Relaxed surfaces of KCa3Ni3Ru6P9 (Fmmm)

Miller indices refer to the conventional cell with roughly a = 5.7 Å, b = 17.0 Å, c = 31.5 Å. A slab's termination, or an adsorbate's site, needn't be the most stable one. Unless it was free, the lattice is the bulk crystal's, which may come from another functional.

A (133) slab (18 Ca, 6 K, 18 Ni, 54 P and 36 Ru atoms), relaxed in r2SCAN:
132
Lattice="12.0269 0 0 6.0118 16.8914 0 0 0 26.1759" pbc="T T F"
P 6.018 12.853 7.779
P 10.025 12.85 7.79
P 14.023 12.858 7.788
P 2.008 2.836 8.138
P 4.01 8.019 8.13
P 8.017 8.025 8.134
P 12.027 8.027 8.133
P 6.013 2.644 8.184
P 10.016 2.807 8.151
Ru 8.027 13.805 8.222
Ru 12.023 13.819 8.228
Ru 16.031 13.798 8.213
Ru 4.041 3.597 8.615
Ru 7.989 3.588 8.618
Ru 12.021 3.635 8.618
Ni 10.023 8.653 8.747
Ni 14.032 8.651 8.745
Ni 6.013 8.649 8.751
Ca 4.008 10.909 8.944
Ca 8.02 10.911 8.949
Ca 12.025 10.91 8.955
K 3.766 0.025 9.135
Ca 10.016 5.948 9.249
Ca 14.036 5.947 9.248
Ca 6.015 5.945 9.253
K 14.208 16.88 9.349
Ru 6.017 13.128 10.042
Ru 14.027 13.138 10.049
Ru 10.023 13.144 10.055
Ru 2.007 2.991 10.442
Ru 10.019 2.993 10.448
Ni 4.01 8.197 10.367
Ni 8.018 8.197 10.372
Ni 12.026 8.195 10.37
P 8.014 14.217 10.449
P 16.039 14.201 10.435
Ru 6.012 2.949 10.463
P 12.026 14.226 10.455
P 4.018 4.054 10.84
P 8.008 4.054 10.842
P 12.026 4.07 10.84
P 10.022 9.145 10.847
P 14.031 9.143 10.844
P 6.015 9.143 10.85
P 6.015 11.386 11.549
P 14.029 11.386 11.546
P 10.024 11.389 11.555
P 4.014 6.336 11.704
P 8.012 6.335 11.706
P 12.028 6.339 11.71
Ru 8.02 12.441 11.929
Ru 12.026 12.436 11.925
Ru 16.036 12.433 11.918
P 2.003 1.239 11.961
P 6.017 1.217 11.983
P 10.021 1.249 11.969
Ni 6.013 7.332 12.242
Ni 10.02 7.332 12.234
Ni 14.035 7.332 12.236
Ru 4.009 2.282 12.345
Ru 12.028 2.299 12.338
Ru 8.017 2.291 12.352
K 5.883 15.505 12.967
Ca 2.005 4.534 13.103
Ca 6.013 4.536 13.111
Ca 10.022 4.538 13.107
Ca 4.01 9.501 13.065
Ca 8.018 9.503 13.072
Ca 12.028 9.499 13.069
K 10.152 15.423 13.209
Ru 10.022 11.738 13.838
Ru 14.033 11.746 13.823
Ru 6.014 11.755 13.831
Ni 4.01 6.705 13.934
Ni 8.015 6.705 13.94
Ni 12.03 6.705 13.942
Ru 2.003 1.596 14.247
P 8.02 12.798 14.215
P 12.029 12.788 14.207
P 16.033 12.82 14.193
Ru 6.014 1.604 14.258
Ru 10.024 1.601 14.251
P 6.009 7.701 14.472
P 10.022 7.698 14.466
P 14.038 7.702 14.47
P 12.026 2.648 14.621
P 4.008 2.651 14.626
P 8.021 2.651 14.63
P 4.008 4.894 15.326
P 8.019 4.894 15.332
P 12.027 4.892 15.329
P 6.005 9.983 15.335
P 10.023 9.967 15.336
P 14.042 9.983 15.334
Ru 8.016 11.046 15.734
Ru 12.031 11.044 15.728
Ru 4.011 11.088 15.713
P 8.02 16.712 15.726
P 12.022 16.728 15.741
P 16.036 16.702 15.721
Ni 6.013 5.84 15.809
Ni 10.023 5.842 15.806
Ni 14.032 5.84 15.804
Ru 4.006 0.909 16.134
Ru 8.023 0.899 16.126
Ru 12.027 0.893 16.121
K 13.854 14.048 16.827
Ca 4.008 8.092 16.923
Ca 8.014 8.09 16.928
Ca 12.034 8.089 16.927
K 6.257 14.012 17.041
Ca 2.003 3.126 17.227
Ca 6.015 3.128 17.232
Ca 10.025 3.127 17.22
Ni 4.01 5.388 17.425
Ni 8.018 5.386 17.431
Ni 12.027 5.384 17.428
Ru 5.982 10.44 17.561
Ru 10.029 10.402 17.558
Ru 14.061 10.449 17.558
Ru 10.027 0.218 17.948
Ru 1.996 0.232 17.954
Ru 6.019 0.239 17.963
P 6.013 6.018 18.046
P 10.023 6.01 18.043
P 14.033 6.012 18.042
P 8.015 11.201 18.038
P 12.034 11.23 18.025
P 16.037 11.393 17.992
P 4.005 1.184 18.397
P 8.027 1.179 18.388
P 12.025 1.187 18.386

A (023) slab (24 Ca, 8 K, 24 Ni, 72 P and 48 Ru atoms), relaxed in r2SCAN:
176
Lattice="5.6688 0 0 2.8344 40.5922 0 0 0 29.8901" pbc="T T F"
P 5.669 21.109 8.014
Ru 4.222 22.82 8.309
Ru 7.116 22.82 8.309
P 5.669 24.582 8.521
Ca 2.834 20.072 8.645
P 5.669 15.837 8.735
P 2.834 1.628 8.951
Ca 2.834 14.988 9.093
Ru 1.388 3.34 9.245
Ru 4.281 3.34 9.245
P 5.669 10.68 9.29
Ni 4.462 17.568 9.413
Ni 6.875 17.568 9.413
P 2.834 5.101 9.453
Ca 5.669 0.593 9.582
P 5.669 19.394 9.551
K 5.669 28.228 9.604
P 5.669 36.944 9.687
Ru 1.491 12.243 9.766
Ru 4.177 12.243 9.766
K 2.834 8.636 10.028
Ca 2.834 36.098 10.044
P 5.669 13.985 10.115
P 2.834 22.897 10.07
P 5.669 31.827 10.157
Ru 4.254 24.712 10.349
Ru 7.084 24.712 10.349
Ni 4.462 38.679 10.355
Ni 6.876 38.679 10.355
P 5.669 40.506 10.487
P 2.834 26.484 10.715
Ru 4.175 33.362 10.71
Ru 7.162 33.362 10.71
P 2.834 17.588 10.838
Ca 5.669 22.001 10.844
P 5.669 3.424 11.004
P 5.669 35.094 11.068
Ru 1.419 5.24 11.284
Ru 4.25 5.24 11.284
Ni 1.489 19.356 11.284
Ni 4.18 19.356 11.284
P 5.669 7.015 11.643
P 2.834 12.097 11.602
Ca 5.669 16.653 11.716
P 2.834 21.1 11.656
Ca 2.834 2.525 11.777
P 2.834 38.7 11.782
Ru 1.417 13.924 11.953
Ru 4.251 13.924 11.953
P 5.669 24.754 12.163
Ni 4.179 40.472 12.218
Ni 7.158 40.472 12.218
P 2.834 15.665 12.379
Ru 4.248 26.536 12.546
Ru 7.089 26.536 12.546
P 5.669 1.627 12.591
P 2.834 33.204 12.555
Ca 5.669 37.765 12.657
K 5.669 10.602 12.77
P 5.669 28.29 12.93
Ru 4.253 35.025 12.909
Ru 7.085 35.025 12.909
Ca 2.834 23.771 12.987
P 2.834 5.285 13.096
P 5.669 19.334 13.057
P 2.834 36.772 13.329
Ni 4.303 21.116 13.418
Ni 7.035 21.116 13.418
Ru 1.418 7.075 13.468
Ru 4.251 7.075 13.468
K 5.669 31.603 13.647
P 5.669 13.923 13.754
Ca 2.834 18.456 13.805
P 5.669 22.887 13.768
Ca 5.669 4.307 13.921
P 2.834 8.83 13.867
P 5.669 40.457 13.989
Ru 1.425 15.685 14.206
Ru 4.244 15.685 14.206
Ni 1.468 1.648 14.352
Ni 4.201 1.648 14.352
P 2.834 26.553 14.355
P 5.669 17.461 14.61
P 2.834 3.418 14.702
Ru 4.253 28.34 14.738
Ru 7.084 28.34 14.738
P 5.669 35.032 14.719
Ca 2.834 39.582 14.737
P 2.834 21.134 15.188
Ca 5.669 25.563 15.153
P 2.834 30.113 15.171
Ru 4.25 36.805 15.152
Ru 7.088 36.805 15.152
P 5.669 7.091 15.28
Ni 4.201 22.904 15.538
Ni 7.137 22.904 15.538
P 5.669 38.591 15.535
Ru 1.425 8.867 15.684
Ru 4.244 8.867 15.684
P 2.834 24.688 15.901
P 2.834 15.722 16.023
Ca 5.669 20.245 15.969
P 5.669 1.665 16.122
Ca 2.834 6.097 16.085
P 5.669 10.629 16.136
K 2.834 33.541 16.243
Ru 1.418 17.477 16.423
Ru 4.251 17.477 16.423
Ni 1.366 3.436 16.472
Ni 4.303 3.436 16.472
P 5.669 28.372 16.561
P 5.669 5.219 16.833
P 2.834 19.267 16.794
Ca 2.834 0.781 16.903
Ru 4.251 30.12 16.981
Ru 7.087 30.12 16.981
P 2.834 36.855 16.96
K 5.669 13.951 17.12
Ca 2.834 27.379 17.233
P 5.669 22.926 17.299
P 5.669 31.941 17.335
Ru 4.255 38.609 17.345
Ru 7.082 38.609 17.345
P 2.834 8.887 17.511
Ni 4.324 24.673 17.672
Ni 7.014 24.673 17.672
P 2.834 40.39 17.727
Ru 1.417 10.628 17.937
Ru 4.251 10.628 17.937
Ca 2.834 22.027 18.113
P 5.669 26.445 18.108
P 2.834 3.453 18.234
Ca 5.669 7.899 18.174
P 5.669 17.537 18.247
P 2.834 12.455 18.288
Ni 1.489 5.196 18.606
Ni 4.18 5.196 18.606
Ru 1.419 19.313 18.606
Ru 4.25 19.313 18.606
P 2.834 30.051 18.822
P 5.669 21.128 18.886
Ca 5.669 2.552 19.046
P 2.834 6.964 19.052
Ru 4.328 31.783 19.18
Ru 7.01 31.783 19.18
P 5.669 38.661 19.175
P 2.834 24.638 19.403
Ni 4.042 26.466 19.535
Ni 7.296 26.466 19.535
Ru 4.25 40.433 19.541
Ru 7.088 40.433 19.541
P 2.834 33.318 19.733
P 2.834 1.655 19.82
P 5.669 10.567 19.775
Ca 5.669 29.046 19.846
K 2.834 15.916 19.862
Ru 1.491 12.309 20.124
Ru 4.177 12.309 20.124
P 2.834 28.201 20.203
P 5.669 5.158 20.339
Ca 5.669 23.959 20.308
K 2.834 36.917 20.287
P 2.834 19.452 20.437
Ni 1.207 6.984 20.477
Ni 4.462 6.984 20.477
P 5.669 13.873 20.6
Ru 4.281 21.213 20.645
Ru 7.057 21.213 20.645
Ca 2.834 9.565 20.797
P 2.834 22.925 20.939
Ca 2.834 4.481 21.245
P 5.669 8.716 21.155
P 2.834 40.562 21.369
Ru 1.447 1.733 21.581
Ru 4.222 1.733 21.581
P 5.669 3.444 21.876

A (011) slab (12 Ca, 4 K, 12 Ni, 36 P and 24 Ru atoms), relaxed in r2SCAN:
88
Lattice="5.6688 0 0 0 17.9305 0 0 0 30.0308" pbc="T T F"
P 0 10.702 7.847
P 0 15.873 8.212
Ca 2.834 14.976 8.39
P 0 3.24 8.482
Ru 1.492 12.169 8.542
Ru 4.177 12.169 8.542
K 2.834 8.655 8.75
Ca 2.834 2.108 8.917
Ru 1.443 4.869 9.1
Ru 4.226 4.869 9.1
P 0 13.801 9.219
Ni 1.207 17.44 9.209
Ni 4.462 17.44 9.209
P 0 6.557 9.642
P 0 1.277 9.682
P 2.834 11.662 10.311
P 2.834 17.182 10.612
P 2.834 4.611 10.845
Ru 1.414 13.378 11.016
Ru 4.254 13.378 11.016
Ca 0 16.098 11.297
Ni 1.489 0.909 11.375
Ni 4.18 0.909 11.375
Ca 0 3.584 11.443
Ru 1.413 6.331 11.472
Ru 4.255 6.331 11.472
P 2.834 15.002 11.762
P 2.834 2.551 12.068
P 2.834 7.992 12.168
P 0 13.031 12.79
P 0 0.553 13.111
P 0 6.03 13.263
K 2.834 11.116 13.577
Ru 1.423 14.679 13.566
Ru 4.246 14.679 13.566
Ca 2.834 17.481 13.679
Ni 1.366 2.234 13.802
Ni 4.303 2.234 13.802
Ca 2.834 4.92 13.885
Ru 1.416 7.712 13.966
Ru 4.253 7.712 13.966
P 0 16.359 14.285
P 0 3.905 14.485
P 0 9.371 14.675
P 2.834 14.386 15.355
P 2.834 1.922 15.545
P 2.834 7.398 15.745
Ca 0 0.907 16.145
Ru 1.419 16.045 16.064
Ru 4.25 16.045 16.064
Ni 1.469 3.592 16.228
Ni 4.2 3.592 16.228
Ca 0 6.276 16.351
Ru 1.411 9.078 16.465
Ru 4.257 9.078 16.465
K 0 12.641 16.454
P 2.834 17.727 16.768
P 2.834 5.273 16.92
P 2.834 10.726 17.24
P 0 15.765 17.863
P 0 3.276 17.963
P 0 8.755 18.269
Ca 2.834 2.242 18.588
Ru 1.421 17.426 18.559
Ru 4.248 17.426 18.559
Ni 1.346 4.918 18.656
Ni 4.323 4.918 18.656
Ca 2.834 7.659 18.733
Ru 1.42 10.379 19.015
Ru 4.249 10.379 19.015
P 0 1.215 19.186
P 0 6.575 19.418
P 0 12.095 19.72
P 2.834 4.549 20.349
P 2.834 17.2 20.389
Ni 1.627 6.317 20.822
Ni 4.042 6.317 20.822
P 2.834 9.956 20.811
Ru 1.392 0.957 20.93
Ru 4.277 0.957 20.93
Ca 0 3.718 21.114
K 0 15.102 21.281
P 2.834 2.587 21.549
Ru 1.343 11.588 21.489
Ru 4.326 11.588 21.489
Ca 0 8.781 21.641
P 2.834 7.884 21.818
P 2.834 13.055 22.184

A (012) slab (12 Ca, 4 K, 12 Ni, 36 P and 24 Ru atoms), relaxed in r2SCAN with the first 34 atoms held:
88
Lattice="5.6688 0 0 2.8344 23.2063 0 0 0 28.4207" pbc="T T F"
P 5.669 17.966 11.903
Ca 5.669 6.259 12.006
Ca 2.834 13.481 12.565
P 2.834 1.775 12.668
Ru 1.417 3.581 12.811
Ru 4.252 3.581 12.811
P 2.834 5.401 12.933
P 5.669 9.118 13.096
Ni 1.417 10.911 13.251
Ni 4.252 10.911 13.251
P 5.669 12.703 13.402
P 2.834 16.417 13.565
Ru 4.254 18.229 13.699
Ru 7.084 18.229 13.699
P 2.834 20.031 13.84
Ca 2.834 8.342 13.932
K 5.669 0.209 14.087
Ca 5.669 15.557 14.491
P 5.669 3.858 14.601
Ru 1.415 5.669 14.73
Ru 4.254 5.669 14.73
P 5.669 7.486 14.855
P 2.834 11.196 15.027
Ni 4.252 12.988 15.178
Ni 7.086 12.988 15.178
P 2.834 14.779 15.329
P 5.669 18.49 15.501
Ru 4.254 20.306 15.626
Ru 7.084 20.306 15.626
P 5.669 22.117 15.755
Ca 5.669 10.419 15.866
K 2.834 2.56 16.269
Ca 2.834 17.633 16.424
P 2.834 5.944 16.516
P 5.669 10.225 7.884
Ru 4.223 11.958 7.988
Ru 7.114 11.958 7.988
P 5.669 13.725 7.993
K 5.669 16.916 8.489
Ca 2.834 9.27 8.631
P 5.669 5.025 9.295
P 5.669 8.685 9.59
Ni 1.215 6.856 9.671
Ni 4.453 6.856 9.671
P 2.834 12.242 9.727
Ca 2.834 4.244 9.807
Ru 4.253 14.074 9.801
Ru 7.084 14.074 9.801
P 2.834 15.893 9.935
P 5.669 0.03 10.528
Ca 5.669 11.438 10.602
Ru 1.49 1.639 10.835
Ru 4.179 1.639 10.835
K 2.834 19.827 10.752
P 5.669 3.396 10.962
P 2.834 7.081 11.104
Ni 1.475 8.883 11.325
Ni 4.194 8.883 11.325
P 2.834 10.656 11.49
P 5.669 14.349 11.599
Ru 4.248 16.169 11.748
Ru 7.089 16.169 11.748
Ru 1.411 7.74 16.66
Ru 4.257 7.74 16.66
P 2.834 9.546 16.819
P 5.669 13.236 16.938
Ni 4.317 15.01 17.103
Ni 7.021 15.01 17.103
P 5.669 16.812 17.329
P 2.834 20.504 17.469
Ru 4.315 22.276 17.563
Ru 7.022 22.276 17.563
P 5.669 0.701 17.689
Ca 2.834 12.441 17.833
P 5.669 8.021 18.454
Ru 1.416 9.818 18.609
Ru 4.253 9.818 18.609
Ca 5.669 19.666 18.64
P 5.669 11.645 18.691
P 2.834 15.207 18.833
Ni 4.048 17.038 18.755
Ni 7.29 17.038 18.755
P 2.834 18.873 19.136
Ca 5.669 14.616 19.807
P 2.834 10.164 20.404
Ru 4.282 11.931 20.435
Ru 7.055 11.931 20.435
P 2.834 13.661 20.543

A (112) slab (30 Ca, 10 K, 30 Ni, 90 P and 60 Ru atoms), relaxed in r2SCAN:
220
Lattice="8.9653 0 0 3.5844 33.3516 0 0 0 29.2696" pbc="T T F"
P 10.656 28.066 7.978
Ru 3.584 31.511 8.202
P 7.864 32.609 8.444
Ca 7.136 24.476 8.484
Ru 5.469 21.84 8.574
P 10.751 30.201 8.638
P 2.587 11.135 8.841
Ni 9.023 26.805 8.751
P 3.618 20.63 8.88
P 9.733 22.948 8.933
Ca 4.446 28.753 8.889
Ru 6.149 31.355 8.938
Ru 4.535 14.57 9.101
K 6.139 18.108 9.093
Ca 8.03 7.523 9.32
P 8.746 15.655 9.306
Ru 6.362 4.865 9.411
Ru 8.017 21.584 9.359
Ni 11.326 26.547 9.421
P 2.689 13.275 9.499
P 7.096 27.463 9.498
Ni 9.918 9.87 9.607
P 4.517 3.641 9.717
Ru 8.932 31.134 9.711
P 1.669 6.001 9.757
Ca 5.343 11.802 9.755
Ru 7.021 14.423 9.814
P 9.778 25.055 9.802
K 7.231 1.129 9.854
Ca 3.597 23.773 9.903
Ru 10.767 21.243 10.066
P 4.42 32.226 10.119
Ru 8.917 4.634 10.179
P 7.127 29.735 10.205
Ni 3.257 9.602 10.273
P 7.985 10.52 10.348
Ni 5.497 26.22 10.381
P 8.958 19.853 10.529
P 1.708 8.108 10.641
Ru 9.815 14.18 10.584
P 6.265 22.319 10.575
Ca 4.493 6.814 10.746
Ru 11.599 30.866 10.657
Ru 2.699 4.286 10.895
Ni 7.956 25.869 10.93
Ca 9.808 28.345 10.866
P 5.313 15.323 11.04
Ru 4.464 20.924 10.968
P 8.016 12.792 11.085
Ni 6.388 9.268 11.22
P 3.582 26.893 11.173
P 0.888 2.906 11.352
P 7.161 5.353 11.406
P 6.261 24.489 11.447
K 3.383 0.597 11.523
Ru 3.534 13.914 11.528
Ru 5.352 30.561 11.471
Ca 1.738 11.401 11.727
Ru 5.361 3.945 11.801
Ni 8.846 8.913 11.763
Ru 7.171 20.571 11.814
Ca 8.949 23.126 11.822
Ni 10.82 25.546 11.773
P 9.811 31.683 11.802
P 4.478 9.935 12.027
P 3.553 29.249 11.986
P 2.675 21.675 12.182
P 7.149 7.53 12.274
P 5.365 19.243 12.282
Ru 8.033 30.314 12.304
Ru 6.249 13.62 12.353
K 8.215 16.934 12.529
Ni 4.413 25.269 12.519
Ca 6.284 27.79 12.505
Ru 8.07 3.609 12.631
Ca 0.876 6.162 12.642
Ni 2.749 8.587 12.621
Ru 9.866 20.279 12.626
P 1.741 14.706 12.673
P 4.453 12.293 12.851
P 8.98 26.37 12.923
P 3.574 4.702 13.014
P 2.675 23.918 13.03
P 6.272 2.273 13.116
Ru 8.928 13.35 13.191
Ru 10.731 30.054 13.211
Ni 5.315 8.31 13.377
Ca 7.183 10.836 13.356
Ni 7.231 25.008 13.44
Ru 1.803 3.296 13.461
Ru 3.586 20.003 13.501
Ca 5.38 22.543 13.484
P 6.248 31.093 13.519
P 8.955 28.696 13.702
P 9.867 9.411 13.753
P 3.581 6.946 13.856
P 8.083 21.05 13.871
P 10.772 18.65 13.993
Ru 2.662 13.088 14.085
Ca 11.654 27.191 14.123
Ru 4.46 29.749 14.056
K 4.318 16.39 14.187
Ni 9.83 24.723 14.22
Ru 4.494 3.038 14.348
Ca 6.279 5.576 14.325
Ni 8.112 8.054 14.27
P 7.144 14.131 14.41
Ru 6.284 19.677 14.365
P 9.844 11.738 14.581
P 5.374 25.796 14.558
P 8.983 4.071 14.689
P 8.072 23.364 14.711
P 2.717 1.677 14.859
Ca 3.583 10.232 14.945
Ru 5.367 12.77 14.921
Ru 7.162 29.483 14.905
Ni 1.749 7.755 15
Ni 3.615 24.437 15.049
Ca 10.757 21.969 15.147
K 9.128 32.77 15.083
Ru 7.199 2.721 15.185
Ru 8.986 19.411 15.214
P 11.639 30.51 15.277
P 6.281 8.862 15.414
P 5.363 28.111 15.398
P 8.96 6.398 15.517
P 4.49 20.464 15.568
Ru 8.059 12.512 15.809
P 7.198 18.067 15.751
Ni 6.215 24.152 15.829
Ca 8.066 26.617 15.786
Ru 9.86 29.158 15.768
Ca 2.678 4.972 15.913
Ni 4.546 7.499 15.892
Ru 0.934 2.459 16.079
Ru 2.715 19.106 16.059
P 3.59 13.535 16.153
P 10.771 25.243 16.24
P 6.287 11.106 16.256
P 4.465 22.79 16.346
P 5.409 3.516 16.419
P 8.121 1.103 16.597
Ni 7.112 7.222 16.649
Ca 8.985 9.647 16.627
Ru 1.792 12.2 16.638
Ru 3.58 28.881 16.643
K 5.231 32.227 16.74
Ca 7.162 21.371 16.765
Ni 9.033 23.891 16.75
Ru 3.613 2.188 16.916
P 2.713 8.279 16.996
Ru 5.412 18.846 16.965
P 8.081 29.917 16.988
P 10.771 27.485 17.088
P 5.383 5.873 17.242
P 9.892 19.911 17.284
Ca 4.497 26.034 17.448
Ca 8.123 4.408 17.543
Ni 1.016 6.896 17.506
Ru 4.501 11.863 17.468
P 3.635 17.477 17.467
Ni 2.626 23.614 17.497
Ru 6.275 28.589 17.456
Ru 6.328 1.894 17.742
K 6.479 15.212 17.747
Ru 8.094 18.599 17.799
P 7.185 24.672 17.823
P 2.701 10.455 17.863
P 8.974 12.903 17.917
Ni 3.473 6.54 18.05
P 9.864 22.267 18.097
P 4.549 0.486 18.23
P 1.845 3.016 18.185
Ni 5.489 23.292 18.34
Ru 8.981 28.236 18.301
Ru 7.163 11.523 18.374
Ca 3.638 20.816 18.403
Ca 5.369 8.995 18.524
P 8.153 7.701 18.629
Ru 10.812 18.294 18.613
Ru 9.012 1.628 18.685
P 7.181 26.841 18.695
P 4.488 29.308 18.741
P 1.876 5.288 18.921
Ni 7.949 22.94 18.889
Ni 6.605 6.206 18.997
Ru 9.91 11.174 19.091
P 6.318 19.425 19.064
P 9.026 16.935 19.15
Ru 11.644 27.917 19.204
K 2.63 14.68 19.416
Ca 9.849 25.387 19.367
Ru 2.84 1.385 19.456
Ca 4.518 4.007 19.514
P 8.192 9.808 19.512
P 3.668 24.105 19.468
P 5.344 12.168 19.553
Ru 4.514 18.026 19.558
Ni 8.909 5.939 19.663
P 7.172 2.534 19.77
P 6.35 21.697 19.772
Ni 11.085 22.614 19.849
Ca 1.831 8.285 19.95
Ru 3.5 10.944 19.858
Ru 5.429 27.576 19.911
P 1.115 0.154 19.964
Ru 5.326 1.239 20.169
K 7.307 31.052 20.176
Ru 7.297 17.805 20.332
P 3.713 26.212 20.336
P 7.274 4.674 20.429
Ca 8.999 20.407 20.381
P 9.828 28.53 20.39
Ni 4.423 22.355 20.519
P 2.694 18.959 20.631
Ru 7.977 27.321 20.695
P 5.581 16.551 20.826
Ca 6.31 24.685 20.786
Ru 9.862 17.649 21.067
P 2.789 21.094 21.291
